Relaxed structures: P-6m2 MoP(10-11) on Fm-3m Mg2Sn(111)

6 cells of MoP(10-11) on 4 of Mg2Sn(111), with [10-1-2] along [1-21]; the film is strained by −1.7% and −2.6% in the plane and +1.4% along its normal. The learned potential PET-MAD placed the film on the substrate, for up to three pairs of terminations. DFT then relaxed up to 6 Å on each side of the interface, with the rest of the substrate held and the rest of the film rigid, and the same atoms of each slab alone.

The interface (48 Mg, 36 Mo, 36 P and 24 Sn atoms), relaxed in r2SCAN+rVV10:
144
Lattice="0 8.2516 0 -9.5282 0 0 0 0 48" pbc="T T F"
Mg -9.526 -0.001 7.029
Mg -4.762 -0.001 7.029
Mg -7.144 4.125 7.029
Mg -2.38 4.125 7.029
Sn -7.146 1.374 7.679
Sn -2.382 1.374 7.679
Sn -4.764 5.5 7.679
Sn 0 5.5 7.679
Mg -9.525 2.749 8.768
Mg -4.761 2.749 8.768
Mg -7.143 6.875 8.768
Mg -2.379 6.875 8.768
Mg -7.143 1.374 10.652
Mg -2.379 1.374 10.652
Mg -9.525 5.5 10.652
Mg -4.761 5.5 10.652
Sn -4.764 2.75 11.658
Sn 0 2.75 11.658
Sn -7.146 6.876 11.658
Sn -2.382 6.876 11.658
Mg -4.764 0 12.63
Mg 0 0 12.63
Mg -7.146 4.126 12.63
Mg -2.382 4.126 12.63
Mg -4.764 2.75 14.575
Mg 0 2.75 14.575
Mg -7.146 6.876 14.575
Mg -2.382 6.876 14.575
Sn -4.764 0 15.547
Sn 0 0 15.547
Sn -7.146 4.126 15.547
Sn -2.382 4.126 15.547
Mg -7.146 1.375 16.52
Mg -2.382 1.375 16.52
Mg -4.764 5.501 16.52
Mg 0 5.501 16.52
Mg -4.764 0 18.465
Mg 0 0 18.465
Mg -7.146 4.126 18.465
Mg -2.382 4.126 18.465
Sn -7.146 1.375 19.437
Sn -2.382 1.375 19.437
Sn -4.764 5.501 19.437
Sn 0 5.501 19.437
Mg -4.764 2.75 20.41
Mg 0 2.75 20.41
Mg -7.146 6.876 20.41
Mg -2.382 6.876 20.41
Mg -7.146 1.375 22.355
Mg -2.382 1.375 22.355
Mg -4.764 5.501 22.355
Mg 0 5.501 22.355
Sn -4.764 2.75 23.327
Sn 0 2.75 23.327
Sn -7.146 6.876 23.327
Sn -2.382 6.876 23.327
Mg -7.148 4.109 24.225
Mg -9.526 8.234 24.226
Mg -4.727 0.013 24.405
Mg -2.417 4.138 24.405
Mg -0.066 2.77 26.163
Mg -7.073 6.896 26.162
Mg -4.768 2.757 26.353
Mg -2.371 6.882 26.353
Sn -7.257 4.049 27.049
Sn -9.409 8.175 27.049
Sn -4.606 0.109 27.551
Sn -2.532 4.235 27.55
Mg -1.888 1.474 28.116
Mg -5.25 5.599 28.117
Mg -7.321 1.422 28.223
Mg -9.344 5.548 28.223
Mo -7.51 3.954 30.031
Mo -9.154 8.08 30.031
Mo -1.222 3.936 30.114
Mo -5.914 8.062 30.114
P -9.138 2.206 30.159
Mo -4.299 3.935 30.15
P -7.526 6.332 30.159
Mo -2.836 8.061 30.15
P -5.904 2.2 30.255
P -1.231 6.326 30.255
P -2.789 2.15 30.355
P -4.346 6.276 30.355
Mo -7.54 1.521 32.087
Mo -4.375 1.524 32.148
Mo -1.166 1.516 32.118
Mo -9.123 5.646 32.087
Mo -5.97 5.642 32.118
Mo -2.76 5.65 32.148
P -7.547 3.877 32.453
P -4.365 3.89 32.516
P -1.177 3.88 32.496
P -9.117 8.003 32.453
P -5.958 8.006 32.496
P -2.77 8.016 32.516
Mo -9.119 3.316 34.247
Mo -7.545 7.442 34.247
Mo -5.963 3.319 34.255
Mo -2.77 3.32 34.263
Mo -4.365 7.446 34.263
Mo -1.172 7.445 34.255
P -7.539 1.542 34.57
P -1.18 1.549 34.58
P -4.366 1.555 34.593
P -9.124 5.667 34.57
P -5.955 5.674 34.58
P -2.769 5.681 34.593
Mo -9.126 0.976 36.359
Mo -5.95 0.976 36.359
Mo -2.773 0.976 36.359
Mo -7.538 5.101 36.359
Mo -4.362 5.101 36.359
Mo -1.185 5.101 36.359
P -9.127 3.333 36.719
P -5.951 3.333 36.719
P -2.775 3.333 36.719
P -7.539 7.458 36.719
P -4.363 7.458 36.719
P -1.187 7.458 36.719
Mo -7.539 2.741 38.468
Mo -4.362 2.741 38.468
Mo -1.186 2.741 38.468
Mo -9.127 6.867 38.468
Mo -5.95 6.867 38.468
Mo -2.774 6.867 38.468
P -9.126 0.96 38.839
P -5.95 0.96 38.839
P -2.774 0.96 38.839
P -7.538 5.086 38.839
P -4.362 5.086 38.839
P -1.186 5.086 38.839
Mo -7.537 0.31 40.485
Mo -4.361 0.31 40.485
Mo -1.185 0.31 40.485
Mo -9.125 4.436 40.485
Mo -5.949 4.436 40.485
Mo -2.773 4.436 40.485
P -7.538 2.682 41.018
P -4.362 2.682 41.018
P -1.185 2.682 41.018
P -9.126 6.808 41.018
P -5.95 6.808 41.018
P -2.773 6.808 41.018

The strained slab of P-6m2 MoP(10-11) alone (36 Mo and 36 P atoms), relaxed in r2SCAN+rVV10:
72
Lattice="0 8.2516 0 -9.5282 0 0 0 0 24" pbc="T T F"
P -9.124 2.1 6.547
P -5.947 2.099 6.546
P -2.772 2.099 6.545
P -7.536 6.225 6.546
P -4.36 6.225 6.547
P -1.184 6.225 6.546
Mo -7.536 3.859 6.594
Mo -4.36 3.86 6.594
Mo -1.184 3.86 6.594
Mo -9.124 7.985 6.594
Mo -5.948 7.985 6.594
Mo -2.772 7.985 6.594
Mo -7.536 1.465 8.562
Mo -4.36 1.465 8.562
Mo -1.184 1.465 8.562
Mo -9.124 5.59 8.562
Mo -5.948 5.59 8.562
Mo -2.772 5.59 8.562
P -7.536 3.838 8.905
P -4.36 3.838 8.905
P -1.184 3.838 8.905
P -9.124 7.964 8.905
P -5.948 7.964 8.905
P -2.772 7.964 8.905
Mo -9.124 3.25 10.686
Mo -5.948 3.25 10.686
Mo -2.772 3.249 10.686
Mo -7.536 7.375 10.686
Mo -4.36 7.375 10.686
Mo -1.184 7.375 10.686
P -7.536 1.483 11.005
P -4.36 1.483 11.005
P -1.184 1.483 11.005
P -9.124 5.609 11.005
P -5.948 5.609 11.005
P -2.772 5.609 11.005
Mo -9.124 0.896 12.788
Mo -5.948 0.896 12.788
Mo -2.772 0.896 12.788
Mo -7.536 5.021 12.788
Mo -4.36 5.021 12.788
Mo -1.184 5.021 12.788
P -9.125 3.253 13.148
P -5.949 3.253 13.148
P -2.773 3.253 13.148
P -7.537 7.378 13.148
P -4.361 7.378 13.148
P -1.185 7.378 13.148
Mo -7.537 2.661 14.896
Mo -4.361 2.661 14.896
Mo -1.184 2.661 14.896
Mo -9.125 6.787 14.896
Mo -5.949 6.787 14.896
Mo -2.773 6.787 14.896
P -9.124 0.88 15.268
P -5.948 0.88 15.268
P -2.772 0.88 15.268
P -7.537 5.006 15.268
P -4.36 5.006 15.268
P -1.184 5.006 15.268
Mo -7.535 0.23 16.913
Mo -4.359 0.23 16.913
Mo -1.183 0.23 16.913
Mo -9.123 4.356 16.913
Mo -5.947 4.356 16.913
Mo -2.771 4.356 16.913
P -7.536 2.602 17.446
P -4.36 2.602 17.446
P -1.184 2.602 17.446
P -9.124 6.728 17.446
P -5.948 6.728 17.446
P -2.772 6.728 17.446
